Relaxed surfaces of Li2GeS3 (Cc)

Miller indices refer to the conventional cell with roughly a = 6.6 Å, b = 11.7 Å, c = 6.5 Å, beta = 106.0°. A slab's termination, or an adsorbate's site, needn't be the most stable one. Unless it was free, the lattice is the bulk crystal's, which may come from another functional.

A (110) slab (8 Ge, 16 Li and 24 S atoms), relaxed in r2SCAN+rVV10 with the first 18 atoms held:
48
Lattice="6.7718 0 0 1.5986 12.6815 0 0 0 25.2321" pbc="T T F"
Li 5.815 0.969 10.796
Li 6.614 7.31 10.796
S 3.529 0.329 10.946
S 4.328 6.67 10.946
Li 4.535 4.362 11.586
Li 5.334 10.703 11.586
S 2.251 3.711 11.85
S 3.05 10.052 11.85
Li 2.223 1.432 12.616
Li 3.023 7.773 12.616
S 6.728 0.72 12.986
S 7.527 7.06 12.986
Li 1.036 4.792 13.586
Li 1.836 11.133 13.586
S 5.475 3.908 13.922
S 6.275 10.248 13.922
Ge 5.714 1.72 14.616
Ge 6.513 8.061 14.616
S 4.396 6.031 7.293
S 5.099 12.219 7.293
Li 5.704 0.18 7.519
Li 5.264 9.932 8.11
Li 4.519 3.908 8.177
S 2.294 2.645 8.306
S 3.015 8.963 8.318
Ge 2.584 0.503 9.008
Ge 3.358 6.757 8.986
S 1.183 5.975 9.136
S 2.041 12.332 9.233
S 5.92 3.163 9.944
Ge 1.228 3.871 9.93
Ge 2.018 10.118 9.941
S 6.688 9.565 10.005
S 3.551 0.888 14.706
S 4.396 7.226 14.693
Ge 5.171 11.449 15.548
S 2.308 4.45 15.587
Ge 4.406 5.06 15.63
S 3.082 10.812 15.661
Li 2.861 8.532 15.869
Li 2.097 2.195 16.143
S 6.595 1.721 16.579
S 7.509 7.913 16.557
Li 7.466 5.521 16.946
Li 8.282 12.102 16.929
S 6.071 11.393 17.513
S 5.242 5.132 17.57
Li 6 9.112 17.797

A (010) slab (4 Ge, 8 Li and 12 S atoms), relaxed in r2SCAN+rVV10:
24
Lattice="6.3909 0 0 -1.6938 6.3338 0 0 0 24.1819" pbc="T T F"
S 0.272 2.588 6.921
S 2.454 5.499 6.995
Li -0.029 0.19 7.439
Ge 2.075 3.491 7.558
S 3.377 2.476 8.929
Li 3.235 0.11 9.042
Li -0.795 3.227 9.034
S -0.64 5.588 9.361
Ge 0.184 0.186 11.116
S 0.135 2.344 11.084
Li 2.415 3.129 11.058
S 2.73 5.682 11.202
S -0.466 5.682 12.98
Ge 3.38 0.186 13.066
S 3.33 2.344 13.098
Li -0.781 3.129 13.124
S 2.555 5.588 14.821
Li 0.039 0.11 15.14
Li 2.401 3.227 15.148
S 0.181 2.476 15.253
Ge 5.27 3.491 16.624
Li 3.167 0.19 16.743
S -0.741 5.499 17.187
S 3.467 2.588 17.261

A (110) slab (4 Ge, 8 Li and 12 S atoms), relaxed in r2SCAN+rVV10 with the first 8 atoms held:
24
Lattice="6.3909 0 0 -0.8469 6.7186 0 0 0 24.4657" pbc="T T F"
Li 4.702 5.648 10.796
S 5.623 3.46 10.946
Li 1.496 3.954 11.586
S 2.427 1.769 11.85
Li 4.692 2.027 12.616
S 4.835 6.585 12.986
Li 1.507 0.429 13.586
S 1.829 4.944 13.922
S -0.314 3.707 7.287
Li 4.654 5.493 7.99
Li 1.823 3.872 8.186
S 3.419 1.933 8.288
Ge 5.51 2.522 9.013
S 0.284 0.521 9.103
S 2.532 5.467 9.766
Ge 2.439 0.754 9.951
S 5.047 3.439 14.649
Ge 3.951 5.461 14.652
S 1.685 1.711 15.548
Ge 0.783 3.703 15.623
Li 3.938 1.906 16.207
S 3.895 6.412 16.557
Li -0.163 6.704 16.951
S 0.736 4.592 17.512

A (001) slab (8 Ge, 16 Li and 24 S atoms), relaxed in r2SCAN+rVV10 with the first 14 atoms held:
48
Lattice="6.7718 0 0 0.424 11.4739 0 0 0 26.3715" pbc="T T F"
S 3.587 3.971 11.055
S 0.413 9.708 11.055
Li 0.162 1.964 13.167
Li 0.261 5.656 13.204
Li 3.76 7.701 13.167
Li 3.859 11.393 13.204
Ge 3.611 3.674 13.343
Ge 0.437 9.411 13.343
S 4.65 1.855 13.861
S 1.534 3.78 13.946
S 1.476 7.592 13.861
S 5.132 9.516 13.946
S 4.7 5.53 14.142
S 1.527 11.267 14.142
S 5.539 0.482 7.451
Li 0.986 4.25 7.467
S 2.366 6.219 7.451
Li 4.583 9.987 7.467
S 2.214 2.156 7.58
Ge 4.312 2.173 7.647
Ge 1.138 7.909 7.647
S 5.811 7.893 7.58
S 5.307 4.123 7.998
S 2.133 9.86 7.998
Li 5.55 0.144 10.031
Li 2.376 5.881 10.031
Li 2.203 2.058 10.097
Li 5.801 7.795 10.097
Ge 5.72 3.942 10.299
Ge 2.546 9.679 10.299
S 6.714 2.08 10.727
S 3.54 7.817 10.727
S 3.236 0.001 10.752
S 6.834 5.738 10.752
Li 4.539 1.598 16.311
Li 1.365 7.335 16.311
Li 1.453 3.644 16.362
Li 5.051 9.381 16.362
Ge 4.778 5.385 16.528
Ge 1.604 11.122 16.528
S 5.861 3.546 16.935
S 2.687 9.283 16.935
S 2.242 1.45 17.171
S 5.84 7.187 17.171
S 2.734 5.488 17.3
S 6.332 11.225 17.3
Li 0.077 1.765 18.214
Li 3.675 7.502 18.214

A (100) slab (16 Ge, 32 Li and 48 S atoms), relaxed in r2SCAN+rVV10 with the first 32 atoms held:
96
Lattice="11.8509 0 0 0 12.7819 0 0 0 26.6227" pbc="T T F"
Li 2.959 1.689 10.991
Li 8.892 4.884 10.991
Li 2.959 8.08 10.991
Li 8.892 11.275 10.991
Ge 6.913 1.574 11.101
Ge 4.938 4.77 11.101
Ge 6.913 7.965 11.101
Ge 4.938 11.161 11.101
S 6.884 1.615 13.259
S 4.967 4.811 13.259
S 6.884 8.006 13.259
S 4.967 11.201 13.259
S 10.986 1.366 13.416
S 2.753 1.555 13.364
S 0.864 4.562 13.416
S 9.097 4.751 13.364
S 10.986 7.757 13.416
S 2.753 7.946 13.364
S 0.864 10.953 13.416
S 9.097 11.142 13.364
Li 4.833 2.546 14.056
Li 7.018 5.742 14.056
Li 4.833 8.937 14.056
Li 7.018 12.133 14.056
Li 8.884 2.536 14.158
Li 2.967 5.731 14.158
Li 8.884 8.927 14.158
Li 2.967 12.122 14.158
Ge 0.987 2.421 14.268
Ge 10.864 5.617 14.268
Ge 0.987 8.812 14.268
Ge 10.864 12.008 14.268
S 2.886 0.632 6.964
S 0.8 3.337 7.039
S 8.961 3.842 6.966
S 11.062 6.536 7.033
S 2.899 7.034 6.971
S 0.801 9.738 7.048
S 8.952 10.22 6.986
S 11.039 0.145 7.051
Ge 1.012 1.212 7.89
Li 9.308 1.717 7.927
Ge 10.839 4.413 7.891
Li 2.553 4.894 7.919
Ge 1.019 7.607 7.891
Li 9.304 8.076 7.923
Ge 10.832 10.798 7.901
Li 2.545 11.289 7.931
Li 4.097 1.974 8.486
Li 7.749 5.175 8.496
Li 4.13 8.352 8.497
Li 7.721 11.587 8.477
S 8.608 0.682 9.984
S 0.999 0.846 10.045
S 3.235 3.84 9.968
S 10.862 4.048 10.045
S 8.629 7.024 9.965
S 0.999 7.25 10.046
S 3.239 10.256 9.993
S 10.851 10.437 10.055
S 5.065 0.557 10.223
S 6.774 3.704 10.211
S 5.091 6.875 10.208
S 6.742 10.176 10.192
Li 10.784 1.7 10.886
Li 1.093 4.884 10.869
Li 10.754 8.06 10.866
Li 1.073 11.278 10.887
S 5.074 2.077 16.348
S 6.665 5.219 16.316
S 6.791 11.559 16.271
S 1.033 2.429 16.426
S 3.075 5.459 16.425
S 10.875 5.608 16.428
S 4.931 8.507 16.398
S 0.996 8.917 16.407
S 10.875 12.056 16.423
S 8.635 2.205 16.533
S 8.641 8.622 16.582
Li 10.654 3.221 16.874
Li 1.145 6.633 16.936
Li 10.675 9.752 16.892
Li 1.24 0.104 16.958
Li 8.606 6.325 17.009
Ge 4.962 6.337 17.12
S 3.335 11.768 17.071
Ge 5.218 0.086 17.344
Ge 6.779 9.517 17.34
Li 8.393 0.133 17.535
Li 3.309 3.369 17.45
Ge 6.764 2.92 17.869
Li 4.091 9.84 18.337
S 6.31 0.69 19.119
S 5.015 6.143 19.345
S 4.663 4.122 19.4
S 6.274 9.69 19.374
